Relaxed surfaces of Ba2Li2CdSeTe2F2 (Imm2)

Miller indices refer to the conventional cell with roughly a = 4.4 Å, b = 4.5 Å, c = 25.5 Å. A slab's termination, or an adsorbate's site, needn't be the most stable one. Unless it was free, the lattice is the bulk crystal's, which may come from another functional.

A (105) slab (8 Ba, 4 Cd, 8 F, 8 Li, 4 Se and 8 Te atoms), relaxed in r2SCAN with the first 17 atoms held:
40
Lattice="4.4648 0 0 -2.2324 17.0254 0 0 0 28.1084" pbc="T T F"
F 0 11.252 11.71
Se 0 15.033 12.03
Te 0 1.788 12.35
Ba 0 8.696 12.433
Ba 2.232 12.349 12.644
Te 2.232 5.92 12.969
Li 2.232 16.182 13.008
F 2.232 9.794 13.368
Cd 2.232 3.121 13.485
Li 0 14.673 14.623
F 0 8.39 15.072
Se 0 12.171 15.392
Te 2.232 15.951 15.711
Ba 0 5.833 15.794
Ba 2.232 9.486 16.006
Te 2.232 3.058 16.33
Li 2.232 13.319 16.37
Li 2.232 3.142 8.216
F 0 13.947 8.401
Te 0 4.69 8.747
Se 2.232 0.713 8.845
Ba 0 11.476 9.165
Ba 2.232 15.208 9.174
Li 0 1.928 9.552
Te 2.232 8.869 9.65
Cd 2.232 6.056 9.896
F 2.232 12.623 9.998
Li 2.232 0.489 11.294
F 2.232 6.967 16.801
Cd 2.232 0.297 16.882
Li 0 11.747 17.928
F 0 5.583 18.554
Se 0 9.284 18.91
Ba 0 2.947 19.101
Te 2.232 12.977 19.249
Ba 2.232 6.609 19.261
Cd 0 14.706 19.296
Li 2.232 10.307 19.68
Te 2.232 0.303 19.769
F 2.232 4.169 19.998

A (010) slab (10 Ba, 5 Cd, 10 F, 10 Li, 5 Se and 10 Te atoms), relaxed in r2SCAN with the first 10 atoms held:
50
Lattice="4.415 0 0 0 25.9258 0 0 0 24.7295" pbc="T T F"
F 0 0.064 12.365
Ba 2.208 1.542 12.365
Te 2.208 6.856 12.365
Li 0 8.432 12.365
Ba 2.208 11.587 12.365
F 0 13.063 12.365
Te 2.208 16.271 12.365
Cd 0 18.067 12.365
Li 0 21.497 12.365
Se 2.208 22.904 12.365
Te 2.208 7.207 7.712
Te 2.208 16.156 7.664
Li 0 22.047 7.692
F 0 0.274 8.002
Ba 2.208 1.355 8.001
F 0 12.549 7.993
Ba 2.208 11.336 8.12
Se 2.208 23.074 8.138
Cd 0 17.672 8.392
Li 0 8.004 8.695
Cd 2.208 5.334 9.846
Te 0 3.461 9.914
Ba 0 14.408 10.027
F 2.208 12.94 10.099
Te 0 19.831 10.078
Li 2.208 21.441 10.071
Ba 0 24.488 10.147
F 2.208 0.188 10.191
Li 2.208 8.509 10.219
Se 0 9.954 10.281
Se 0 9.954 14.449
F 2.208 0.188 14.538
Li 2.208 8.509 14.51
F 2.208 12.94 14.63
Ba 0 24.488 14.582
Ba 0 14.408 14.703
Te 0 19.831 14.651
Li 2.208 21.441 14.658
Te 0 3.461 14.816
Cd 2.208 5.334 14.884
Li 0 8.004 16.035
Cd 0 17.672 16.337
Ba 2.208 11.336 16.609
Se 2.208 23.074 16.592
F 0 0.274 16.728
Ba 2.208 1.355 16.728
F 0 12.549 16.736
Te 2.208 7.207 17.018
Li 0 22.047 17.038
Te 2.208 16.156 17.066

A (105) slab (16 Ba, 8 Cd, 16 F, 16 Li, 8 Se and 16 Te atoms), relaxed in r2SCAN with the first 30 atoms held:
80
Lattice="8.9295 0 0 -2.2324 17.0254 0 0 0 29.2462" pbc="T T F"
Li 0 14.673 12.399
Li 4.465 14.673 12.399
F 0 8.39 12.848
F 4.465 8.39 12.848
Se 0 12.171 13.168
Se 4.465 12.171 13.168
Te 2.232 15.951 13.487
Te 6.697 15.951 13.487
Ba 0 5.833 13.571
Ba 4.465 5.833 13.571
Ba 2.232 9.486 13.782
Ba 6.697 9.486 13.782
Te 2.232 3.058 14.106
Te 6.697 3.058 14.106
Li 2.232 13.319 14.146
Li 6.697 13.319 14.146
F 2.232 6.931 14.506
F 6.697 6.931 14.506
Cd 2.232 0.259 14.623
Cd 6.697 0.259 14.623
Li 0 11.811 15.761
Li 4.465 11.811 15.761
F 0 5.528 16.21
F 4.465 5.528 16.21
Se 0 9.309 16.53
Se 4.465 9.309 16.53
Te 2.232 13.089 16.849
Te 6.697 13.089 16.849
Ba 0 2.971 16.932
Ba 4.465 2.971 16.932
Cd 6.72 7.128 7.555
Li 2.234 0.279 9.294
Li 6.7 0.278 9.274
F 0.008 11.167 9.564
F 4.459 11.167 9.564
Te 0.005 1.89 9.865
Te 4.465 1.89 9.864
Se 0.002 14.935 9.956
Se 4.468 14.938 9.956
Ba -0.003 8.735 10.295
Ba 4.47 8.735 10.295
Ba 2.233 12.411 10.369
Ba 6.699 12.404 10.352
Te 6.696 5.914 10.704
Te 2.232 5.963 10.667
Li 2.235 16.145 10.717
Li 6.699 16.143 10.717
F 2.233 9.78 11.083
F 6.698 9.777 11.099
Cd 2.235 3.136 11.167
Cd 6.699 3.067 11.201
Ba 2.234 6.677 17.12
Ba 6.695 6.684 17.117
Te 2.232 0.23 17.508
Te 6.697 0.199 17.49
Li 2.223 10.447 17.624
Li 6.707 10.448 17.623
F 2.235 4.078 17.839
F 6.694 4.091 17.827
Cd 0 14.443 18.002
Cd 4.465 14.345 18.164
Li 4.465 9.023 19.143
Li 0.002 8.867 19.224
F -0.006 2.7 19.625
F 4.469 2.709 19.622
Se 0.005 6.3 19.959
Se 4.464 6.379 19.959
Ba 4.514 0.125 20.315
Ba 8.88 0.125 20.316
Ba 2.233 3.774 20.345
Ba 6.694 3.825 20.338
Te 2.268 10.084 20.364
Te 6.663 10.087 20.361
Cd 0.002 11.637 20.494
Li 2.2 7.463 20.759
Li 6.736 7.471 20.758
Te 0.002 14.349 20.868
Te 4.463 14.353 20.926
F 2.233 1.315 21.122
F 6.695 1.398 21.142

A (105) slab (16 Ba, 8 Cd, 16 F, 16 Li, 8 Se and 16 Te atoms), relaxed in r2SCAN with the first 30 atoms held:
80
Lattice="8.9295 0 0 -2.2324 17.0254 0 0 0 29.2462" pbc="T T F"
Li 0 14.673 12.399
Li 4.465 14.673 12.399
F 0 8.39 12.848
F 4.465 8.39 12.848
Se 0 12.171 13.168
Se 4.465 12.171 13.168
Te 2.232 15.951 13.487
Te 6.697 15.951 13.487
Ba 0 5.833 13.571
Ba 4.465 5.833 13.571
Ba 2.232 9.486 13.782
Ba 6.697 9.486 13.782
Te 2.232 3.058 14.106
Te 6.697 3.058 14.106
Li 2.232 13.319 14.146
Li 6.697 13.319 14.146
F 2.232 6.931 14.506
F 6.697 6.931 14.506
Cd 2.232 0.259 14.623
Cd 6.697 0.259 14.623
Li 0 11.811 15.761
Li 4.465 11.811 15.761
F 0 5.528 16.21
F 4.465 5.528 16.21
Se 0 9.309 16.53
Se 4.465 9.309 16.53
Te 2.232 13.089 16.849
Te 6.697 13.089 16.849
Ba 0 2.971 16.932
Ba 4.465 2.971 16.932
Cd 6.699 6.997 7.631
Li 2.232 0.258 9.323
Li 6.698 0.263 9.305
F 0.007 11.128 9.564
F 4.458 11.129 9.564
Te 0.005 1.825 9.926
Te 4.459 1.826 9.924
Se -0.001 14.893 9.952
Se 4.466 14.899 9.952
Ba -0.002 8.688 10.294
Ba 4.467 8.688 10.293
Ba 6.698 12.358 10.344
Ba 2.232 12.367 10.361
Te 6.697 5.891 10.725
Te 2.233 5.957 10.686
Li 2.232 16.07 10.688
Li 6.697 16.067 10.688
F 6.697 9.747 11.101
F 2.232 9.755 11.088
Cd 2.233 3.142 11.166
Cd 6.697 3.051 11.202
Ba 2.234 6.673 17.115
Ba 6.696 6.68 17.113
Te 2.232 0.229 17.505
Te 6.697 0.192 17.487
Li 2.223 10.439 17.62
Li 6.707 10.44 17.618
F 2.235 4.079 17.843
F 6.695 4.09 17.831
Cd 0 14.446 18.006
Cd 4.465 14.346 18.159
Li 4.465 9.021 19.141
Li 0.002 8.877 19.225
F -0.006 2.702 19.628
F 4.469 2.711 19.625
Se 0.004 6.309 19.962
Se 4.463 6.383 19.961
Ba 4.508 0.125 20.318
Ba 8.885 0.125 20.319
Ba 2.233 3.778 20.347
Ba 6.694 3.827 20.34
Te 2.274 10.097 20.36
Te 6.658 10.1 20.357
Cd 0.002 11.644 20.504
Li 2.2 7.473 20.758
Li 6.733 7.48 20.758
Te 0.001 14.36 20.862
Te 4.462 14.376 20.919
F 2.233 1.321 21.127
F 6.695 1.4 21.14

A (015) slab (8 Ba, 4 Cd, 8 F, 8 Li, 4 Se and 8 Te atoms), relaxed in r2SCAN with the first 18 atoms held:
40
Lattice="4.415 0 0 2.2075 17.1063 0 0 0 28.027" pbc="T T F"
F 2.208 11.729 11.645
Cd 4.415 1.328 11.763
Se 2.208 7.906 11.991
Te 4.415 4.112 12.312
Ba 2.208 14.278 12.396
Ba 4.415 10.61 12.608
Li 4.415 6.84 12.909
Te 4.415 17.073 12.935
F 4.415 13.158 13.36
Li 2.208 8.22 14.667
F 2.208 14.642 15.028
Cd 4.415 4.241 15.147
Se 2.208 10.82 15.374
Te 4.415 7.025 15.695
Ba 4.415 0.085 15.779
Ba 4.415 13.524 15.992
Te 2.208 2.88 16.318
Li 4.415 9.754 16.292
Li 2.208 2.731 8.214
F 2.208 8.869 8.322
Te 4.415 1.313 8.818
Se 2.208 5.133 8.778
Cd 2.208 15.749 8.782
Ba 2.208 11.201 9.121
Te 4.415 14.051 9.153
Ba 4.415 7.599 9.278
Li 4.415 4.14 9.56
F 4.415 10.271 9.892
Li 2.208 5.31 11.357
F 4.415 16.108 16.646
Li 2.208 11.06 18.034
F 4.415 0.465 18.394
Se 2.208 13.882 18.729
Cd 4.415 7.23 18.798
Te 4.415 10.042 19.039
Ba 4.415 3.149 19.236
Ba 4.415 16.46 19.195
Li 4.415 12.639 19.548
Te 2.208 5.821 19.833
F 2.208 1.77 20.001

A (116) slab (10 Ba, 5 Cd, 10 F, 10 Li, 5 Se and 10 Te atoms), relaxed in r2SCAN with the first 13 atoms held:
50
Lattice="6.2791 0 0 -0.1055 16.023 0 0 0 27.1402" pbc="T T F"
Ba 0.141 1.859 11.478
Se 3.245 7.397 11.621
Te 0.07 14.608 12.98
Ba 3.28 4.22 13.193
Cd 4.797 12.232 13.194
Te 0.105 9.892 13.434
F 1.728 2.103 13.595
F 4.868 2.132 13.617
Li 1.693 7.612 13.718
Li 4.832 7.694 13.777
Ba 3.315 0.013 14.018
Se 0.141 5.551 14.161
Te 3.245 12.762 15.519
Te 0.023 2.406 7.838
Te 0.278 13.564 8.003
Ba 3.219 7.812 8.432
Cd 5.259 15.962 8.459
F 1.795 5.833 8.597
F 4.621 5.836 8.626
Ba 3.202 3.619 8.861
Li 1.414 11.334 8.918
Li 5.096 11.561 9.027
Se 0.073 9.247 9.166
Te 3.299 0.333 10.391
Ba 0.083 5.9 10.508
Cd 1.5 14.093 10.522
Te 3.202 11.717 10.862
F 1.723 3.925 11.083
F 4.768 3.899 11.078
Li 4.796 9.425 11.241
Li 1.667 9.489 11.284
Ba 0.171 2.36 15.705
Cd 1.665 10.459 15.736
Te 3.227 8.076 16.035
F 4.855 0.241 16.106
F 1.806 0.28 16.123
Li 4.874 5.697 16.346
Li 1.674 5.82 16.423
Se 3.269 3.723 16.714
Ba 0.121 14.329 16.746
Cd 5.504 8.431 17.641
Te 0.237 10.903 18.248
Ba 3.338 0.552 18.271
Li 1.59 3.846 18.64
F 1.893 14.326 18.608
Li 4.967 3.842 18.65
Te 0.106 6.107 18.712
F 4.683 14.404 18.652
Se 0.16 1.878 18.94
Ba 3.363 12.358 18.904
